Relaxed structures: I-42d MgGeP2(001) on Pnma YCuS2(100)

3 cells of MgGeP2(001) on 4 of YCuS2(100), with [1-10] along [010]; the film is strained by +2.2% and −3.3% in the plane and +0.7% along its normal. The learned potential PET-MAD placed the film on the substrate, for up to three pairs of terminations. DFT then relaxed up to 6 Å on each side of the interface, with the rest of the substrate held and the rest of the film rigid, and the same atoms of each slab alone.

The interface (24 Cu, 21 Ge, 21 Mg, 42 P, 48 S and 24 Y atoms), relaxed in r2SCAN+rVV10:
180
Lattice="-7.8602 0 0 -3.9301 -12.4583 0 0 0 51.84" pbc="T T F"
S -8.839 -7.745 6.608
S -4.909 -7.745 6.608
S -4.909 -1.516 6.608
S -0.979 -1.516 6.608
Y -6.875 -6.415 7.664
Y -2.944 -6.415 7.664
Y -6.875 -0.186 7.664
Y -2.945 -0.186 7.664
Cu -8.83 -8.601 8.712
Cu -4.9 -8.601 8.712
Cu -4.9 -2.372 8.712
Cu -0.97 -2.372 8.712
S -8.843 -10.948 8.815
S -4.913 -10.948 8.815
S -8.843 -4.719 8.815
S -4.913 -4.719 8.815
Cu -10.807 -10.148 9.939
Cu -6.877 -10.148 9.939
S -6.875 -7.816 9.925
S -2.945 -7.816 9.925
Cu -6.877 -3.919 9.939
Cu -2.947 -3.919 9.939
S -6.875 -1.587 9.925
S -2.945 -1.587 9.925
Y -8.842 -6.251 11.148
Y -4.912 -6.251 11.148
Y -4.912 -0.022 11.148
Y -0.982 -0.022 11.148
S -10.808 -10.967 12.081
S -6.878 -10.967 12.081
S -6.878 -4.738 12.081
S -2.948 -4.738 12.081
S -8.843 -7.852 13.312
S -4.913 -7.852 13.312
S -4.913 -1.623 13.312
S -0.983 -1.623 13.312
Y -10.808 -9.372 14.252
Y -6.878 -9.372 14.252
Y -6.878 -3.143 14.252
Y -2.948 -3.143 14.252
Cu -8.843 -6.995 15.427
Cu -4.913 -6.995 15.427
Cu -4.913 -0.766 15.427
Cu -0.983 -0.766 15.427
S -8.843 -10.888 15.532
S -4.913 -10.888 15.532
S -8.843 -4.659 15.532
S -4.913 -4.659 15.532
S -6.878 -7.799 16.56
S -2.948 -7.799 16.56
S -6.878 -1.57 16.56
S -2.948 -1.57 16.56
Cu -10.808 -11.692 16.664
Cu -6.878 -11.692 16.664
Cu -6.878 -5.463 16.664
Cu -2.948 -5.463 16.664
Y -8.843 -9.316 17.839
Y -4.913 -9.316 17.839
Y -4.913 -3.086 17.839
Y -0.983 -3.086 17.839
S -10.808 -10.835 18.78
S -6.878 -10.835 18.78
S -6.878 -4.606 18.78
S -2.948 -4.606 18.78
S -8.843 -7.721 20.01
S -4.913 -7.721 20.01
S -4.913 -1.491 20.01
S -0.983 -1.491 20.01
Y -6.882 -6.199 20.924
Y -2.931 -6.206 20.935
Y -10.814 -12.442 20.964
Y -6.878 -12.436 20.959
Cu -8.871 -8.577 22.123
Cu -4.878 -8.586 22.115
S -8.871 -10.937 22.236
S -8.82 -4.649 22.166
S -4.903 -4.612 22.163
Cu -4.932 -2.27 22.176
Cu -0.975 -2.312 22.151
S -4.906 -10.935 22.267
Cu -6.912 -10.05 23.095
S -6.832 -7.741 23.226
Cu -10.8 -10.127 23.325
S -2.948 -7.778 23.252
Cu -2.912 -3.843 23.309
S -6.902 -1.54 23.325
S -2.943 -1.516 23.295
Cu -6.875 -3.872 23.439
Y -4.875 -6.114 24.321
Y -8.781 -6.22 24.488
Y -4.972 -12.44 24.669
Y -4.918 -0.025 24.656
S -6.908 -10.714 25.304
S -2.897 -4.752 25.404
S -10.815 -10.926 25.49
S -6.81 -4.835 25.522
P -8.931 -8.131 26.494
P -4.733 -2 26.676
Mg -2.858 -3.494 27.5
P -1.516 -0.142 27.528
Ge -7.413 -11.303 27.63
Mg -10.766 -11.602 27.86
Mg -7.036 -7.234 27.887
Ge -6.158 -2.955 28.044
Ge -10.183 -7.605 28.185
P -6.639 -9.477 29.067
P -2.644 -5.522 29.114
P -6.266 -5.105 29.065
P -2.192 -1.526 29.065
P -10.474 -9.511 29.394
P -6.527 -1.188 29.392
Mg -8.371 -5.328 30.536
Mg -4.273 -1.145 30.477
Ge -8.426 -9.472 30.552
Ge -4.48 -5.369 30.584
Mg -4.723 -9.579 30.684
Ge -0.549 -1.347 30.68
P -4.379 -3.378 31.83
P -4.432 -11.803 31.905
P -8.497 -11.44 31.852
P -8.338 -7.529 31.865
P -4.606 -7.318 31.878
P -8.505 -3.257 31.953
Ge -10.393 -11.605 33.254
Mg -6.461 -11.605 33.287
Ge -6.463 -7.452 33.254
Mg -2.531 -7.453 33.287
Mg -6.461 -3.3 33.287
Ge -2.533 -3.299 33.254
P -10.494 -9.662 34.547
P -6.356 -9.394 34.546
P -6.564 -5.51 34.547
P -2.426 -5.241 34.546
P -2.634 -1.357 34.547
P -6.356 -1.088 34.546
Ge -4.495 -9.528 35.915
Ge -8.425 -5.376 35.915
Ge -4.495 -1.223 35.915
Mg -8.425 -9.526 35.957
Mg -4.495 -5.373 35.957
Mg -0.565 -1.22 35.957
P -8.319 -11.74 37.209
P -4.605 -11.466 37.213
P -4.389 -7.587 37.209
P -8.535 -7.313 37.213
P -8.319 -3.434 37.209
P -4.605 -3.16 37.213
Mg -10.391 -11.605 38.617
Ge -6.463 -11.605 38.583
Mg -6.461 -7.453 38.617
Ge -2.533 -7.452 38.583
Ge -6.463 -3.299 38.583
Mg -2.531 -3.3 38.617
P -6.541 -9.651 39.849
P -2.611 -5.498 39.849
P -6.541 -1.345 39.849
P -10.337 -9.394 39.912
P -6.407 -5.242 39.912
P -2.477 -1.089 39.912
Ge -8.406 -9.539 41.18
Ge -4.476 -5.386 41.18
Ge -0.546 -1.234 41.18
Mg -4.559 -9.474 41.385
Mg -8.489 -5.321 41.385
Mg -4.559 -1.168 41.385
P -4.44 -11.79 42.509
P -8.37 -7.637 42.509
P -4.44 -3.484 42.509
P -8.444 -11.372 42.657
P -4.514 -7.219 42.657
P -8.444 -3.066 42.657
Ge -10.488 -11.036 43.678
Ge -6.558 -6.883 43.678
Ge -2.628 -2.73 43.678
Mg -6.37 -11.925 44.124
Mg -10.3 -7.772 44.124
Mg -6.37 -3.62 44.124
P -3.463 -9.771 45.231
P -7.393 -5.618 45.231
P -3.463 -1.465 45.231

The strained slab of I-42d MgGeP2(001) alone (21 Ge, 21 Mg and 42 P atoms), relaxed in r2SCAN+rVV10:
84
Lattice="-7.8602 0 0 -3.9301 -12.4583 0 0 0 32" pbc="T T F"
P -8.941 -6.461 6.811
P -4.411 -2.682 6.831
P -1.361 -0.167 7.341
Mg -2.498 -4.133 7.595
Ge -7.296 -11.745 8.149
Mg -10.852 -11.791 8.242
Mg -7.027 -7.433 8.177
Ge -5.847 -3.281 8.312
Ge -10.101 -7.349 8.443
P -2.079 -1.462 8.975
P -6.607 -9.692 9.3
P -10.308 -9.47 9.343
P -6.306 -5.3 9.389
P -6.447 -1.437 9.534
P -2.696 -5.518 9.672
Mg -4.192 -1.173 10.559
Ge -8.392 -9.534 10.769
Mg -4.559 -9.531 10.759
Ge -0.537 -1.3 10.781
Ge -4.577 -5.388 10.94
Mg -8.357 -5.34 10.858
P -4.385 -11.761 12.038
P -8.495 -11.507 12.036
P -8.325 -7.587 12.077
P -4.596 -7.367 12.129
P -4.381 -3.341 12.06
P -8.503 -3.185 12.132
Ge -10.381 -11.638 13.457
Mg -6.449 -11.639 13.49
Ge -6.451 -7.486 13.457
Mg -2.519 -7.486 13.49
Mg -6.449 -3.333 13.49
Ge -2.521 -3.333 13.457
P -6.343 -9.427 14.749
P -2.413 -5.274 14.749
P -6.343 -1.122 14.749
P -10.482 -9.696 14.751
P -6.552 -5.543 14.751
P -2.622 -1.39 14.751
Ge -4.482 -9.562 16.118
Ge -8.412 -5.409 16.118
Ge -4.482 -1.256 16.118
Mg -8.413 -9.559 16.16
Mg -4.483 -5.407 16.16
Mg -0.553 -1.254 16.16
P -8.307 -11.773 17.413
P -4.593 -11.499 17.416
P -4.377 -7.621 17.413
P -8.523 -7.347 17.416
P -8.307 -3.468 17.413
P -4.593 -3.194 17.416
Mg -10.379 -11.639 18.82
Ge -6.451 -11.638 18.787
Mg -6.449 -7.486 18.82
Ge -2.521 -7.486 18.787
Ge -6.451 -3.333 18.787
Mg -2.519 -3.333 18.82
P -6.528 -9.684 20.052
P -10.325 -9.428 20.115
P -2.598 -5.531 20.052
P -6.395 -5.275 20.115
P -6.528 -1.379 20.052
P -2.465 -1.122 20.115
Ge -8.393 -9.573 21.383
Ge -4.463 -5.42 21.383
Ge -0.533 -1.267 21.383
Mg -4.546 -9.507 21.588
Mg -8.476 -5.354 21.588
Mg -4.546 -1.201 21.588
P -4.428 -11.823 22.712
P -8.358 -7.67 22.712
P -4.428 -3.517 22.712
P -8.432 -11.405 22.861
P -4.502 -7.252 22.861
P -8.432 -3.1 22.861
Ge -10.476 -11.069 23.881
Ge -6.546 -6.917 23.881
Ge -2.615 -2.764 23.881
Mg -6.358 -11.959 24.328
Mg -10.288 -7.806 24.328
Mg -6.358 -3.653 24.328
P -3.451 -9.804 25.434
P -7.381 -5.652 25.434
P -3.45 -1.499 25.434
